Relaxed surfaces of Mg2WPd9 (P4/mmm)

Miller indices refer to the conventional cell with roughly a = 3.9 Å, c = 11.9 Å. A slab's termination, or an adsorbate's site, needn't be the most stable one. Unless it was free, the lattice is the bulk crystal's, which may come from another functional.

A (001) slab (2 Mg, 9 Pd and 1 W atoms), relaxed in r2SCAN with the first 4 atoms held:
12
Lattice="3.9069 0 0 0 3.9069 0 0 0 24.5841" pbc="T T F"
Mg 0 0 11.34
Pd 1.953 1.953 11.446
Pd 1.953 0 13.467
Pd 0 1.953 13.467
Mg 0 0 7.449
Pd 1.953 1.953 7.431
Pd 1.953 0 9.403
Pd 0 1.953 9.403
W 0 0 15.347
Pd 1.953 1.953 15.342
Pd 1.953 0 17.186
Pd 0 1.953 17.186

A (001) slab with C added as an adsorbate (1 C, 4 Mg, 18 Pd and 2 W atoms), relaxed in r2SCAN with the first 16 atoms held:
25
Lattice="3.9069 3.9069 0 -3.9069 3.9069 0 0 0 24.5841" pbc="T T F"
Mg 0 0 6.199
Pd -1.953 1.953 6.181
Pd 1.953 1.953 6.181
Mg 0 3.907 6.199
Pd 0 1.953 8.153
Pd -1.953 3.907 8.153
Pd 1.953 3.907 8.153
Pd 0 5.86 8.153
Mg 0 0 10.09
Mg 0 3.907 10.09
Pd -1.953 1.953 10.196
Pd 1.953 1.953 10.196
Pd 0 1.953 12.217
Pd -1.953 3.907 12.217
Pd 1.953 3.907 12.217
Pd 0 5.86 12.217
W 0 0 14.018
Pd -1.953 1.953 14.113
Pd 1.953 1.953 14.113
W 0 3.907 14.113
C 0 0 16.008
Pd 0 2.028 16.079
Pd -1.879 3.907 16.079
Pd 1.879 3.907 16.079
Pd 0 5.786 16.079

A (001) slab with C added as an adsorbate (1 C, 4 Mg, 18 Pd and 2 W atoms), relaxed in r2SCAN with the first 16 atoms held:
25
Lattice="3.9069 3.9069 0 -3.9069 3.9069 0 0 0 24.5841" pbc="T T F"
Mg 0 0 6.199
Pd -1.953 1.953 6.181
Pd 1.953 1.953 6.181
Mg 0 3.907 6.199
Pd 0 1.953 8.153
Pd -1.953 3.907 8.153
Pd 1.953 3.907 8.153
Pd 0 5.86 8.153
Mg 0 0 10.09
Mg 0 3.907 10.09
Pd -1.953 1.953 10.196
Pd 1.953 1.953 10.196
Pd 0 1.953 12.217
Pd -1.953 3.907 12.217
Pd 1.953 3.907 12.217
Pd 0 5.86 12.217
Pd 1.953 1.953 14.035
W 0 0 14.07
W 0 3.907 14.07
Pd 1.953 5.86 14.156
Pd 0.006 1.953 16.026
Pd -1.954 3.913 16.026
Pd 1.953 3.9 16.027
Pd -0.007 5.86 16.027
C 1.952 1.952 16.544

A (001) slab with CH3 added as an adsorbate (1 C, 3 H, 4 Mg, 18 Pd and 2 W atoms), relaxed in r2SCAN with the first 16 atoms held:
28
Lattice="3.9069 3.9069 0 -3.9069 3.9069 0 0 0 24.5841" pbc="T T F"
Pd 0 1.953 6.149
Pd -1.953 3.907 6.149
Pd 1.953 3.907 6.149
Pd 0 5.86 6.149
W 0 0 7.987
Pd -1.953 1.953 7.993
Pd 1.953 1.953 7.993
W 0 3.907 7.987
Pd 0 1.953 9.867
Pd -1.953 3.907 9.867
Pd 1.953 3.907 9.867
Pd 0 5.86 9.867
Pd -1.953 1.953 11.888
Pd 1.953 1.953 11.888
Mg 0 0 11.994
Mg 0 3.907 11.994
Pd 0.001 1.946 13.908
Pd -1.962 3.907 13.911
Pd 1.947 3.881 13.938
Pd -0.029 5.857 13.946
Mg 0.017 3.934 15.805
Pd -1.945 1.951 15.862
Mg -0.025 7.78 15.857
Pd 1.835 1.859 16.009
C 0.928 1.083 17.801
H -3.044 3.921 18.056
H 0.015 1.564 18.16
H -2.139 5.37 18.392

A (001) slab with CH3 added as an adsorbate (1 C, 3 H, 4 Mg, 18 Pd and 2 W atoms), relaxed in r2SCAN with the first 16 atoms held:
28
Lattice="3.9069 3.9069 0 -3.9069 3.9069 0 0 0 24.5841" pbc="T T F"
Pd 0 1.953 6.149
Pd -1.953 3.907 6.149
Pd 1.953 3.907 6.149
Pd 0 5.86 6.149
W 0 0 7.987
Pd -1.953 1.953 7.993
Pd 1.953 1.953 7.993
W 0 3.907 7.987
Pd 0 1.953 9.867
Pd -1.953 3.907 9.867
Pd 1.953 3.907 9.867
Pd 0 5.86 9.867
Pd -1.953 1.953 11.888
Pd 1.953 1.953 11.888
Mg 0 0 11.994
Mg 0 3.907 11.994
Pd 0 1.959 13.848
Pd -1.958 3.904 13.934
Pd 1.958 3.904 13.934
Pd 0 5.86 13.977
Mg 0 4.068 15.808
Mg 0 7.614 15.866
Pd -1.677 1.913 15.987
Pd 1.677 1.913 15.987
C 0 1.418 17.595
H -0.876 1.982 17.98
H 0.876 1.982 17.98
H 0 0.47 18.147

A (001) slab (2 Mg, 9 Pd and 1 W atoms), relaxed in r2SCAN with the first 4 atoms held:
12
Lattice="3.9069 0 0 0 3.9069 0 0 0 24.673" pbc="T T F"
Pd 1.953 0 11.429
Pd 0 1.953 11.429
W 0 0 13.302
Pd 1.953 1.953 13.302
Pd 1.953 0 7.411
Pd 0 1.953 7.411
Mg 0 0 9.274
Pd 1.953 1.953 9.401
Pd 1.953 0 15.191
Pd 0 1.953 15.191
Pd 1.953 1.953 17.139
Mg 0 0 17.282

A (113) slab (10 Mg, 45 Pd and 5 W atoms), relaxed in r2SCAN:
60
Lattice="5.5252 0 0 2.7626 14.4728 0 0 0 23.9183" pbc="T T F"
Pd 1.425 0.719 7.418
Pd 4.101 0.719 7.418
Pd 2.763 3.189 7.432
Mg 5.525 3.246 7.429
Mg 2.763 8.067 7.417
Pd 2.763 12.87 7.407
Pd 1.383 5.662 7.463
Pd 4.142 5.662 7.463
Pd 5.525 8.095 7.537
Pd 4.152 10.604 7.45
Pd 6.898 10.604 7.45
W 5.525 12.962 7.685
W 2.763 11.312 9.565
Pd 5.525 1.619 9.657
Mg 2.763 1.696 9.689
Pd 1.372 4.062 9.685
Pd 4.153 4.062 9.685
Mg 5.525 6.443 9.685
Pd 2.763 6.56 9.709
Pd 4.139 9.016 9.742
Pd 6.912 9.016 9.742
Pd 5.525 11.335 9.72
Pd 4.12 13.646 9.702
Pd 6.931 13.646 9.702
Mg 2.763 4.853 11.885
Pd 4.137 12.043 11.927
Pd 6.913 12.043 11.927
Pd 2.763 0.042 11.959
Mg 5.525 0.127 12.033
Pd 1.381 2.49 11.959
Pd 4.144 2.49 11.959
Pd 5.525 4.938 11.959
Pd 4.137 7.41 11.991
Pd 6.913 7.41 11.991
Pd 2.763 9.727 11.959
W 5.525 9.727 11.959
Pd 1.39 0.918 14.233
Pd 4.135 0.918 14.233
Mg 5.525 3.285 14.229
Pd 1.405 5.808 14.216
Pd 4.12 5.808 14.216
Pd 5.525 8.119 14.198
Pd 4.139 10.437 14.177
Pd 6.912 10.437 14.177
Pd 2.763 12.894 14.209
Mg 5.525 13.01 14.234
Pd 2.763 3.362 14.261
W 2.763 8.141 14.354
W 5.525 6.492 16.233
Pd 5.525 11.359 16.381
Mg 2.763 1.735 16.49
Pd 5.525 1.792 16.486
Pd 1.338 4.262 16.5
Pd 4.187 4.262 16.5
Pd 2.763 6.584 16.512
Pd 4.152 8.849 16.468
Pd 6.898 8.849 16.468
Mg 2.763 11.387 16.501
Pd 4.142 13.791 16.455
Pd 6.908 13.791 16.455

A (112) slab (10 Mg, 45 Pd and 5 W atoms), relaxed in r2SCAN with the first 22 atoms held:
60
Lattice="5.5252 0 0 0 13.0882 0 0 0 26.9077" pbc="T T F"
Pd 0 9.59 11.563
W 2.763 9.59 11.563
Pd 1.381 7.308 12.025
Pd 4.144 7.308 12.025
Mg 0 4.797 12.379
Pd 2.763 4.893 12.424
Pd 1.381 2.462 12.815
Pd 4.144 2.462 12.815
Pd 0 0.031 13.207
Mg 2.763 0.128 13.252
Pd 1.381 10.705 13.606
Pd 4.144 10.705 13.606
W 0 8.423 14.068
Pd 2.763 8.423 14.068
Pd 1.381 6.142 14.529
Pd 4.144 6.142 14.529
Mg 2.763 3.63 14.883
Pd 0 3.727 14.928
Pd 1.381 1.296 15.32
Pd 4.144 1.296 15.32
Pd 2.763 11.953 15.712
Mg 0 12.05 15.756
Mg 0 7.114 7.512
Pd 2.763 7.108 7.616
Pd 1.373 4.75 7.864
Pd 4.152 4.75 7.864
Pd 0 2.351 8.249
Mg 2.763 2.395 8.244
Pd 1.332 13.014 8.643
Pd 4.193 13.014 8.643
Pd 2.763 10.75 9.043
W 0 10.826 9.266
Pd 1.36 8.546 9.444
Pd 4.165 8.546 9.444
Mg 2.763 5.939 9.927
Pd 0 6.078 9.94
Pd 1.391 3.612 10.336
Pd 4.135 3.612 10.336
Pd 2.763 1.194 10.694
Mg 0 1.278 10.722
Pd 1.4 11.877 11.138
Pd 4.126 11.877 11.138
Pd 1.389 9.525 16.118
Pd 4.136 9.525 16.118
Pd 0 7.252 16.563
W 2.763 7.291 16.703
Pd 1.409 4.963 16.986
Pd 4.117 4.963 16.986
Mg 0 2.455 17.447
Pd 2.763 2.528 17.462
Pd 1.389 0.097 17.802
Pd 4.136 0.097 17.802
Pd 0 10.8 18.14
Mg 2.763 10.855 18.246
Pd 1.375 8.372 18.658
Pd 4.151 8.372 18.658
W 0 6.012 18.837
Pd 2.763 6.17 19.117
Pd 1.342 3.9 19.46
Pd 4.183 3.9 19.46

A (100) slab (6 Mg, 27 Pd and 3 W atoms), relaxed in r2SCAN with the first 12 atoms held:
36
Lattice="3.9069 0 0 0 11.8648 0 0 0 24.5073" pbc="T T F"
W 0 0 11.277
Pd 1.953 1.873 11.277
Mg 0 4.001 11.277
Pd 1.953 5.932 11.277
Mg 0 7.864 11.277
Pd 1.953 9.991 11.277
Pd 1.953 0 13.23
Pd 0 1.873 13.23
Pd 1.953 3.894 13.23
Pd 0 5.932 13.23
Pd 1.953 7.971 13.23
Pd 0 9.991 13.23
Pd 1.953 1.666 7.216
Pd 1.953 10.199 7.216
Mg 0 3.992 7.383
Pd 1.953 5.932 7.404
Mg 0 7.873 7.383
W 0 0 7.578
Pd 0 1.892 9.265
Pd 1.953 3.868 9.257
Pd 0 5.932 9.315
Pd 1.953 7.997 9.257
Pd 0 9.973 9.265
Pd 1.953 0 9.364
Pd 1.953 1.875 15.193
Mg 0 4.013 15.173
Pd 1.953 5.932 15.164
Mg 0 7.852 15.173
Pd 1.953 9.99 15.193
W 0 0 15.342
Pd 0 1.982 17.044
Pd 0 9.883 17.044
Pd 1.953 0 17.124
Pd 1.953 3.924 17.06
Pd 0 5.932 17.103
Pd 1.953 7.941 17.06
